Relaxed structures: P4/mmm TiAlN2(001) [rock salt (100)] on Im-3m W(110)

10 cells of TiAlN2(001) on 12 of W(110), with [3-10] along [1-10]; the film is strained by +2.5% and −3.4% in the plane and +0.6% along its normal. The learned potential PET-MAD placed the film on the substrate, for up to three pairs of terminations. DFT then relaxed up to 6 Å on each side of the interface, with the rest of the substrate held and the rest of the film rigid, and the same atoms of each slab alone.

The interface (30 Al, 60 N, 30 Ti and 72 W atoms), relaxed in r2SCAN+rVV10:
192
Lattice="-7.295 5.1584 0 -5.4713 -7.7376 0 0 0 38.4" pbc="T T F"
W -7.294 -6.445 7.109
W -4.559 -6.445 7.109
W -10.942 -3.866 7.109
W -8.206 -3.866 7.109
W -5.47 -3.866 7.109
W -2.735 -3.866 7.109
W -9.118 -1.287 7.109
W -6.382 -1.287 7.109
W -3.647 -1.287 7.109
W -0.911 -1.287 7.109
W -7.294 1.292 7.109
W -4.559 1.292 7.109
W -5.47 -7.736 9.26
W -9.118 -5.157 9.26
W -6.382 -5.157 9.26
W -3.646 -5.157 9.26
W -10.03 -2.578 9.26
W -7.294 -2.578 9.26
W -4.558 -2.578 9.26
W -1.823 -2.578 9.26
W -8.206 0.001 9.26
W -5.47 0.001 9.26
W -2.734 0.001 9.26
W -6.382 2.58 9.26
W -4.559 -6.448 11.488
W -8.207 -3.869 11.488
W -5.471 -3.869 11.488
W -2.736 -3.869 11.488
W -9.119 -1.29 11.488
W -6.383 -1.29 11.488
W -3.648 -1.29 11.488
W -0.912 -1.29 11.488
W -7.295 1.29 11.488
W -4.559 1.29 11.488
W -1.824 1.29 11.488
W -5.471 3.869 11.488
W -6.374 -5.156 13.705
W -10.034 -2.577 13.723
W -7.298 -2.58 13.725
W -4.551 -2.583 13.72
W -10.931 0.002 13.726
W -8.211 0.004 13.729
W -5.48 0.003 13.72
W -2.733 0.001 13.724
W -9.114 2.575 13.729
W -6.394 2.577 13.727
W -3.658 2.577 13.705
W -7.292 5.156 13.723
W -7.273 -6.422 15.909
W -8.23 -3.895 15.911
W -5.445 -3.882 15.944
W -6.4 -1.286 15.914
W -3.63 -1.295 15.913
W -4.586 1.303 15.945
W -11.825 -1.262 15.953
W -9.136 -1.27 15.98
W -10.001 1.284 16.022
W -7.324 1.294 16.023
W -8.19 3.847 15.979
W -5.5 3.842 15.955
W -7.355 -2.665 18.029
W -2.676 0.082 18.024
W -5.436 -7.66 18.111
W -10.068 -2.655 18.114
W -4.591 -2.537 18.077
W -5.438 -0.045 18.075
W -6.327 -5.085 18.153
W -3.706 2.502 18.159
W -1.913 -2.481 18.294
W -8.114 -0.097 18.294
W -10.834 0.039 18.372
W -6.491 2.544 18.376
Ti -6.753 -2.317 20.532
Ti -9.51 -1.584 20.546
Ti -3.26 -0.253 20.532
Ti -7.801 4.172 20.547
Ti -5.055 -6.011 20.61
Ti -7.74 -5.151 20.568
Ti -4.11 -3.168 20.61
Ti -5.904 0.597 20.606
Ti -8.655 1.294 20.633
Ti -4.962 3.441 20.615
N -2.281 -2.078 20.781
N -5.006 -1.285 20.842
N -7.734 -0.492 20.78
N -10.514 0.2 20.765
N -6.796 2.387 20.763
N -5.917 -4.156 20.988
N -8.606 -3.34 21.037
N -11.39 -2.575 21
N -1.407 0.771 21.038
N -4.095 1.589 20.978
Al -2.27 -2.058 22.803
Al -5.007 -1.284 22.822
Al -7.744 -0.511 22.802
Al -10.5 0.236 22.794
Al -6.809 2.351 22.794
Al -5.939 -4.138 22.877
Al -8.635 -3.331 22.902
N -4.069 -3.095 22.942
Al -11.39 -2.574 22.889
N -5.944 0.527 22.94
Al -1.378 0.762 22.903
N -8.654 1.294 22.9
Al -4.074 1.569 22.872
N -4.989 -5.923 22.992
N -7.743 -5.154 23.031
N -6.808 -2.277 22.992
N -9.547 -1.498 22.963
N -3.206 -0.291 22.991
N -5.024 3.352 22.99
N -7.762 4.087 22.964
Ti -4.995 -5.922 25.023
Ti -7.743 -5.154 25.027
Ti -4.082 -3.093 25.012
Ti -6.818 -2.299 25.021
Ti -9.561 -1.523 25.022
Ti -3.195 -0.269 25.021
Ti -5.931 0.524 25.012
Ti -8.654 1.294 25.014
Ti -5.018 3.352 25.023
Ti -7.747 4.112 25.022
N -5.917 -4.115 25.082
N -8.654 -3.337 25.076
N -11.39 -2.575 25.075
N -2.271 -2.066 25.098
N -5.007 -1.285 25.095
N -7.742 -0.503 25.099
N -10.474 0.269 25.099
N -1.359 0.768 25.076
N -4.097 1.545 25.083
N -6.835 2.32 25.099
N -5.007 -5.927 27.154
N -7.742 -5.153 27.154
Al -5.919 -4.122 27.154
Al -8.654 -3.348 27.154
N -4.095 -3.09 27.154
Al -11.39 -2.574 27.154
N -6.83 -2.316 27.154
Al -2.271 -2.058 27.154
N -9.566 -1.543 27.154
Al -5.007 -1.285 27.154
Al -7.742 -0.511 27.154
N -3.183 -0.253 27.154
Al -10.478 0.263 27.154
N -5.919 0.521 27.154
Al -1.359 0.779 27.154
N -8.654 1.295 27.154
Al -4.095 1.552 27.154
Al -6.83 2.326 27.154
N -5.007 3.358 27.154
N -7.742 4.132 27.154
Ti -5.007 -5.927 29.244
Ti -7.742 -5.153 29.244
N -5.919 -4.122 29.238
N -8.654 -3.349 29.238
Ti -4.095 -3.09 29.244
N -11.39 -2.575 29.238
Ti -6.831 -2.316 29.244
N -2.271 -2.059 29.238
Ti -9.566 -1.543 29.244
N -5.007 -1.285 29.238
N -7.743 -0.511 29.238
Ti -3.183 -0.253 29.244
N -10.478 0.262 29.238
Ti -5.919 0.521 29.244
N -1.359 0.778 29.238
Ti -8.654 1.294 29.244
N -4.095 1.552 29.238
N -6.831 2.326 29.238
Ti -5.007 3.358 29.244
Ti -7.742 4.132 29.244
Al -5.919 -4.119 31.323
Al -8.654 -3.345 31.323
Al -11.39 -2.571 31.323
Al -2.271 -2.055 31.323
Al -5.007 -1.281 31.323
Al -7.742 -0.508 31.323
Al -10.478 0.266 31.323
Al -1.359 0.782 31.323
Al -4.095 1.556 31.323
Al -6.83 2.329 31.323
N -5.013 -5.927 31.409
N -7.748 -5.154 31.409
N -4.101 -3.09 31.409
N -6.837 -2.316 31.409
N -9.572 -1.543 31.409
N -3.189 -0.253 31.409
N -5.925 0.521 31.409
N -8.66 1.294 31.409
N -5.013 3.358 31.409
N -7.748 4.131 31.409

The strained slab of P4/mmm TiAlN2(001) [rock salt (100)] alone (30 Al, 60 N and 30 Ti atoms), relaxed in r2SCAN+rVV10:
120
Lattice="-7.295 5.1584 0 -5.4713 -7.7376 0 0 0 24" pbc="T T F"
N -5.916 -4.124 6.708
N -8.651 -3.35 6.708
N -11.387 -2.577 6.708
N -2.268 -2.061 6.708
N -5.004 -1.287 6.708
N -7.74 -0.513 6.708
N -10.475 0.261 6.708
N -1.356 0.776 6.708
N -4.092 1.55 6.708
N -6.828 2.324 6.708
Ti -5.004 -5.929 6.76
Ti -7.739 -5.156 6.76
Ti -4.092 -3.092 6.76
Ti -6.828 -2.319 6.76
Ti -9.563 -1.545 6.76
Ti -3.18 -0.255 6.76
Ti -5.916 0.518 6.76
Ti -8.651 1.292 6.76
Ti -5.004 3.356 6.76
Ti -7.739 4.129 6.76
N -5.004 -5.93 8.79
N -7.739 -5.156 8.79
Al -5.915 -4.124 8.804
Al -8.651 -3.35 8.804
N -4.092 -3.092 8.79
Al -11.387 -2.576 8.804
N -6.828 -2.318 8.79
Al -2.268 -2.061 8.804
N -9.563 -1.545 8.79
Al -5.004 -1.287 8.804
Al -7.739 -0.513 8.804
N -3.18 -0.255 8.79
Al -10.475 0.261 8.804
N -5.916 0.518 8.79
Al -1.356 0.776 8.804
N -8.651 1.292 8.79
Al -4.092 1.55 8.804
Al -6.827 2.324 8.804
N -5.004 3.356 8.79
N -7.739 4.129 8.79
Ti -5.003 -5.93 10.894
Ti -7.739 -5.156 10.894
N -5.915 -4.124 10.886
N -8.651 -3.35 10.886
Ti -4.091 -3.092 10.894
N -11.387 -2.577 10.886
Ti -6.827 -2.319 10.894
N -2.268 -2.061 10.886
Ti -9.563 -1.545 10.894
N -5.004 -1.287 10.886
N -7.739 -0.513 10.886
Ti -3.18 -0.255 10.894
N -10.475 0.26 10.886
Ti -5.915 0.518 10.894
N -1.356 0.776 10.886
Ti -8.651 1.292 10.894
N -4.092 1.55 10.886
N -6.827 2.324 10.886
Ti -5.003 3.356 10.894
Ti -7.739 4.129 10.894
N -5.003 -5.93 12.991
N -7.739 -5.156 12.991
Al -5.915 -4.124 12.991
Al -8.651 -3.351 12.991
N -4.091 -3.093 12.991
Al -11.386 -2.577 12.991
N -6.827 -2.319 12.991
Al -2.267 -2.061 12.991
N -9.562 -1.545 12.991
Al -5.003 -1.287 12.991
Al -7.739 -0.514 12.991
N -3.179 -0.256 12.991
Al -10.474 0.26 12.991
N -5.915 0.518 12.991
Al -1.355 0.776 12.991
N -8.651 1.292 12.991
Al -4.091 1.55 12.991
Al -6.827 2.324 12.991
N -5.003 3.355 12.991
N -7.739 4.129 12.991
Ti -5.003 -5.93 15.081
Ti -7.739 -5.156 15.081
N -5.915 -4.125 15.076
N -8.651 -3.351 15.076
Ti -4.091 -3.093 15.081
N -11.387 -2.577 15.076
Ti -6.827 -2.319 15.081
N -2.268 -2.062 15.076
Ti -9.562 -1.545 15.081
N -5.003 -1.288 15.076
N -7.739 -0.514 15.076
Ti -3.179 -0.256 15.081
N -10.475 0.26 15.076
Ti -5.915 0.518 15.081
N -1.356 0.776 15.076
Ti -8.651 1.292 15.081
N -4.091 1.549 15.076
N -6.827 2.323 15.076
Ti -5.003 3.355 15.081
Ti -7.739 4.129 15.081
N -5.009 -5.93 17.246
N -7.745 -5.156 17.246
Al -5.915 -4.121 17.161
Al -8.651 -3.347 17.161
N -4.097 -3.093 17.246
Al -11.386 -2.574 17.161
N -6.833 -2.319 17.246
Al -2.267 -2.058 17.161
N -9.569 -1.545 17.246
Al -5.003 -1.284 17.161
Al -7.739 -0.51 17.161
N -3.185 -0.256 17.246
Al -10.474 0.264 17.161
N -5.921 0.518 17.246
Al -1.356 0.779 17.161
N -8.657 1.292 17.246
Al -4.091 1.553 17.161
Al -6.827 2.327 17.161
N -5.009 3.355 17.246
N -7.745 4.129 17.246

The interface (30 Al, 60 N, 30 Ti and 72 W atoms), relaxed in r2SCAN+rVV10:
192
Lattice="-7.295 5.1584 0 -5.4713 -7.7376 0 0 0 38.4" pbc="T T F"
W -7.294 -6.445 7.235
W -4.559 -6.445 7.235
W -10.942 -3.866 7.235
W -8.206 -3.866 7.235
W -5.47 -3.866 7.235
W -2.735 -3.866 7.235
W -9.118 -1.287 7.235
W -6.382 -1.287 7.235
W -3.647 -1.287 7.235
W -0.911 -1.287 7.235
W -7.294 1.292 7.235
W -4.559 1.292 7.235
W -5.47 -7.736 9.386
W -9.118 -5.157 9.386
W -6.382 -5.157 9.386
W -3.646 -5.157 9.386
W -10.03 -2.578 9.386
W -7.294 -2.578 9.386
W -4.558 -2.578 9.386
W -1.823 -2.578 9.386
W -8.206 0.001 9.386
W -5.47 0.001 9.386
W -2.734 0.001 9.386
W -6.382 2.58 9.386
W -4.559 -6.448 11.614
W -8.207 -3.869 11.614
W -5.471 -3.869 11.614
W -2.736 -3.869 11.614
W -9.119 -1.29 11.614
W -6.383 -1.29 11.614
W -3.648 -1.29 11.614
W -0.912 -1.29 11.614
W -7.295 1.29 11.614
W -4.559 1.29 11.614
W -1.824 1.29 11.614
W -5.471 3.869 11.614
W -6.384 -5.158 13.839
W -12.755 -2.58 13.849
W -7.307 -2.578 13.85
W -4.559 -2.574 13.834
W -2.738 -0.005 13.834
W -10.031 -2.579 13.853
W -10.931 0 13.855
W -8.209 0 13.856
W -5.484 -0.002 13.857
W -9.106 2.582 13.856
W -6.382 2.579 13.856
W -3.659 2.58 13.855
W -5.463 -3.838 16.009
W -1.834 1.258 16.009
W -10.939 -3.861 16.142
W -8.24 -3.842 16.09
W -11.822 -1.315 16.088
W -9.122 -1.297 16.142
W -6.427 -1.287 16.099
W -3.649 -1.29 16.065
W -9.992 1.295 16.071
W -7.295 1.29 16.123
W -4.599 1.286 16.072
W -8.163 3.867 16.098
W -6.383 -5.159 18.018
W -3.689 -5.085 18.237
W -4.531 -2.575 18.161
W -2.77 -0.007 18.158
W -3.604 2.508 18.244
W -5.575 -0.103 18.313
W -9.016 2.686 18.311
W -5.478 -7.628 18.389
W -7.288 -2.688 18.398
W -8.305 0 18.366
W -6.284 2.584 18.366
W -10.032 -2.577 18.491
Al -6.388 -5.136 20.601
Al -5.472 -2.168 20.64
Al -1.823 -0.383 20.637
Al -4.474 0.608 20.649
Al -7.298 1.3 20.636
Al -9.075 -4.261 20.731
Al -2.825 -3.16 20.651
Al -8.24 -1.518 20.729
Al -11 -0.876 20.727
Al -6.36 4.117 20.727
N -5.508 -7.075 20.814
N -4.517 -4.203 20.826
N -7.264 -3.217 20.813
N -10.034 -2.568 20.823
N -9.037 0.24 20.82
N -2.784 1.657 20.825
N -5.559 2.361 20.821
N -6.263 -0.383 20.851
N -8.329 2.986 20.853
N -3.647 -1.271 20.976
Ti -5.503 -6.969 22.839
Ti -4.564 -4.127 22.843
Ti -7.269 -3.321 22.841
Ti -6.374 -0.47 22.844
Ti -9.114 0.275 22.848
Ti -2.736 1.573 22.842
Ti -8.221 3.075 22.845
N -6.386 -5.145 22.93
N -9.116 -4.355 22.933
Ti -10.035 -2.566 22.893
Ti -3.65 -1.276 22.881
N -10.952 -0.777 22.93
Ti -5.482 2.329 22.85
N -2.755 -3.102 23.005
N -5.475 -2.299 22.971
N -8.205 -1.526 22.956
N -1.825 -0.253 22.974
N -4.546 0.549 23.006
N -7.298 1.302 23.011
N -6.391 4.13 22.957
N -5.473 -6.954 25.02
Al -6.386 -5.145 24.994
Al -9.116 -4.368 24.992
N -4.573 -4.127 25.027
N -7.299 -3.336 25.02
Al -2.744 -3.09 25.005
N -10.034 -2.566 25.026
Al -5.475 -2.305 24.997
Al -8.202 -1.527 24.993
Al -10.951 -0.764 24.993
N -6.386 -0.501 25.035
Al -1.825 -0.247 24.997
N -9.13 0.258 25.03
Al -4.557 0.537 25.005
Al -7.298 1.302 25.009
N -2.727 1.575 25.027
N -5.466 2.347 25.03
N -8.211 3.106 25.036
Al -6.394 4.132 24.993
N -3.65 -1.277 25.061
Ti -5.474 -6.951 27.13
N -6.386 -5.145 27.13
N -9.122 -4.371 27.13
Ti -4.562 -4.114 27.13
Ti -7.298 -3.34 27.13
N -2.739 -3.082 27.13
Ti -10.034 -2.566 27.13
N -5.474 -2.308 27.13
N -8.21 -1.534 27.13
Ti -3.65 -1.277 27.13
N -10.945 -0.761 27.13
Ti -6.386 -0.503 27.13
N -1.827 -0.245 27.13
Ti -9.122 0.271 27.13
N -4.562 0.529 27.13
N -7.298 1.303 27.13
Ti -2.738 1.561 27.13
Ti -5.474 2.334 27.13
Ti -8.21 3.108 27.13
N -6.386 4.14 27.13
N -5.475 -6.951 29.214
Al -6.384 -5.144 29.215
Al -9.12 -4.37 29.215
N -4.563 -4.114 29.214
N -7.299 -3.34 29.214
Al -2.737 -3.08 29.215
N -10.034 -2.567 29.214
Al -5.472 -2.307 29.215
Al -8.208 -1.533 29.215
N -3.651 -1.277 29.214
Al -10.944 -0.759 29.215
N -6.387 -0.503 29.214
Al -1.825 -0.243 29.215
N -9.123 0.271 29.214
Al -4.561 0.53 29.215
Al -7.296 1.304 29.215
N -2.74 1.56 29.214
N -5.475 2.334 29.214
N -8.211 3.108 29.214
Al -6.384 4.141 29.215
Ti -5.479 -6.95 31.227
Ti -4.567 -4.113 31.227
Ti -7.303 -3.339 31.227
Ti -10.038 -2.566 31.227
Ti -3.655 -1.276 31.227
Ti -6.391 -0.502 31.227
Ti -9.126 0.271 31.227
Ti -2.743 1.561 31.227
Ti -5.479 2.335 31.227
Ti -8.214 3.109 31.227
N -6.391 -5.144 31.278
N -9.127 -4.371 31.278
N -2.744 -3.081 31.278
N -5.48 -2.307 31.278
N -8.215 -1.534 31.278
N -10.951 -0.76 31.278
N -1.832 -0.244 31.278
N -4.568 0.53 31.278
N -7.303 1.304 31.278
N -6.391 4.141 31.278

The strained slab of P4/mmm TiAlN2(001) [rock salt (100)] alone (30 Al, 60 N and 30 Ti atoms), relaxed in r2SCAN+rVV10:
120
Lattice="-7.295 5.1584 0 -5.4713 -7.7376 0 0 0 24" pbc="T T F"
N -5.474 -6.95 6.717
N -4.563 -4.113 6.717
N -7.298 -3.339 6.717
N -10.034 -2.566 6.717
N -3.65 -1.276 6.717
N -6.387 -0.502 6.717
N -9.122 0.272 6.717
N -2.739 1.561 6.717
N -5.474 2.335 6.717
N -8.21 3.109 6.717
Al -6.386 -5.144 6.824
Al -9.121 -4.37 6.824
Al -2.738 -3.081 6.824
Al -5.473 -2.307 6.824
Al -8.209 -1.533 6.824
Al -10.945 -0.759 6.824
Al -1.826 -0.243 6.824
Al -4.562 0.53 6.824
Al -7.297 1.304 6.824
Al -6.385 4.141 6.824
Ti -5.474 -6.95 8.888
N -6.386 -5.145 8.884
N -9.122 -4.371 8.884
Ti -4.563 -4.113 8.888
Ti -7.298 -3.339 8.888
N -2.739 -3.081 8.884
Ti -10.034 -2.565 8.888
N -5.474 -2.307 8.884
N -8.21 -1.534 8.884
Ti -3.651 -1.276 8.888
N -10.945 -0.76 8.884
Ti -6.386 -0.502 8.888
N -1.827 -0.244 8.884
Ti -9.122 0.272 8.888
N -4.562 0.53 8.884
N -7.298 1.303 8.884
Ti -2.739 1.561 8.888
Ti -5.474 2.335 8.888
Ti -8.21 3.109 8.888
N -6.386 4.141 8.884
N -5.474 -6.95 10.995
Al -6.386 -5.145 10.991
Al -9.121 -4.371 10.99
N -4.562 -4.113 10.995
N -7.298 -3.339 10.995
Al -2.738 -3.081 10.99
N -10.033 -2.565 10.995
Al -5.474 -2.307 10.991
Al -8.21 -1.534 10.99
N -3.65 -1.276 10.994
Al -10.945 -0.76 10.991
N -6.386 -0.502 10.995
Al -1.826 -0.244 10.99
N -9.122 0.272 10.995
Al -4.562 0.53 10.991
Al -7.298 1.303 10.99
N -2.738 1.561 10.995
N -5.474 2.335 10.994
N -8.21 3.109 10.995
Al -6.386 4.141 10.991
Ti -5.474 -6.95 13.096
N -6.386 -5.145 13.096
N -9.121 -4.371 13.096
Ti -4.562 -4.113 13.096
Ti -7.298 -3.339 13.096
N -2.738 -3.081 13.096
Ti -10.033 -2.566 13.096
N -5.474 -2.308 13.096
N -8.209 -1.534 13.096
Ti -3.65 -1.276 13.096
N -10.945 -0.76 13.096
Ti -6.386 -0.502 13.096
N -1.826 -0.244 13.096
Ti -9.121 0.272 13.096
N -4.562 0.529 13.096
N -7.298 1.303 13.096
Ti -2.738 1.561 13.096
Ti -5.474 2.335 13.096
Ti -8.209 3.109 13.096
N -6.386 4.14 13.096
N -5.475 -6.951 15.18
Al -6.384 -5.143 15.181
Al -9.12 -4.37 15.181
N -4.563 -4.114 15.18
N -7.299 -3.34 15.18
Al -2.736 -3.08 15.181
N -10.034 -2.566 15.18
Al -5.472 -2.306 15.181
Al -8.208 -1.532 15.181
N -3.651 -1.276 15.18
Al -10.943 -0.759 15.181
N -6.387 -0.503 15.18
Al -1.825 -0.243 15.181
N -9.122 0.271 15.18
Al -4.56 0.531 15.181
Al -7.296 1.305 15.181
N -2.739 1.561 15.18
N -5.475 2.334 15.18
N -8.21 3.108 15.18
Al -6.384 4.142 15.181
Ti -5.479 -6.95 17.192
N -6.391 -5.144 17.244
N -9.127 -4.37 17.244
Ti -4.567 -4.113 17.192
Ti -7.302 -3.339 17.192
N -2.744 -3.081 17.244
Ti -10.038 -2.565 17.192
N -5.479 -2.307 17.244
N -8.215 -1.533 17.244
Ti -3.655 -1.276 17.192
N -10.95 -0.759 17.244
Ti -6.391 -0.502 17.192
N -1.832 -0.243 17.244
Ti -9.126 0.272 17.192
N -4.567 0.53 17.244
N -7.303 1.304 17.244
Ti -2.743 1.562 17.192
Ti -5.479 2.335 17.192
Ti -8.214 3.109 17.192
N -6.391 4.141 17.244
